Relaxed surfaces of In2SbTe (P4/mmm)

Miller indices refer to the conventional cell with roughly a = 4.4 Å, c = 6.2 Å. A slab's termination, or an adsorbate's site, needn't be the most stable one. Unless it was free, the lattice is the bulk crystal's, which may come from another functional.

A (110) slab with C added as an adsorbate (CIn6Sb3Te3), relaxed in RPBE with the first 8 atoms held:
13
Lattice="6.2635 0 0 0 6.2877 0 0 0 20.6277" pbc="T T F"
Te 0 0 5.758
In 3.132 0 6.044
In 0 3.144 5.962
Sb 3.132 3.144 6.068
In 0 0 9.064
Sb 3.132 0 9.064
Te 0 3.144 9.064
In 3.132 3.144 9.064
Sb 2.849 2.777 12.132
In 3.707 6.164 12.069
Te 0.386 0.345 12.176
In 6.25 3.702 12.274
C 4.172 4.152 12.938

A (110) slab with C added as an adsorbate (CIn6Sb3Te3), relaxed in RPBE with the first 8 atoms held:
13
Lattice="6.2635 0 0 0 6.2877 0 0 0 20.6277" pbc="T T F"
Te 0 0 5.758
In 3.132 0 6.044
In 0 3.144 5.962
Sb 3.132 3.144 6.068
In 0 0 9.064
Sb 3.132 0 9.064
Te 0 3.144 9.064
In 3.132 3.144 9.064
C 0.242 6.08 11.747
In 2.471 0.322 11.883
In 6.05 3.844 11.949
Sb 2.91 3.434 12.025
Te 5.352 0.957 13.032

A (110) slab with OH added as an adsorbate (HIn6OSb3Te3), relaxed in RPBE with the first 8 atoms held:
14
Lattice="6.2635 0 0 0 6.2877 0 0 0 20.6277" pbc="T T F"
Te 0 0 5.758
In 3.132 0 6.044
In 0 3.144 5.962
Sb 3.132 3.144 6.068
In 0 0 9.064
Sb 3.132 0 9.064
Te 0 3.144 9.064
In 3.132 3.144 9.064
In 3.131 0.059 12.089
In 0.005 3.158 12.163
Te 0.001 0.023 12.399
Sb 3.136 3.182 12.581
O 3.119 2.998 14.617
H 3.199 3.879 15.022

A (110) slab with OH added as an adsorbate (HIn6OSb3Te3), relaxed in RPBE with the first 8 atoms held:
14
Lattice="6.2635 0 0 0 6.2877 0 0 0 20.6277" pbc="T T F"
Te 0 0 5.758
In 3.132 0 6.044
In 0 3.144 5.962
Sb 3.132 3.144 6.068
In 0 0 9.064
Sb 3.132 0 9.064
Te 0 3.144 9.064
In 3.132 3.144 9.064
In 2.797 0.003 12.078
Sb 3.287 2.886 12.117
In 0.163 3.066 12.1
Te 6.179 6.215 12.393
O 3.14 4.622 13.566
H 4.047 4.755 13.913
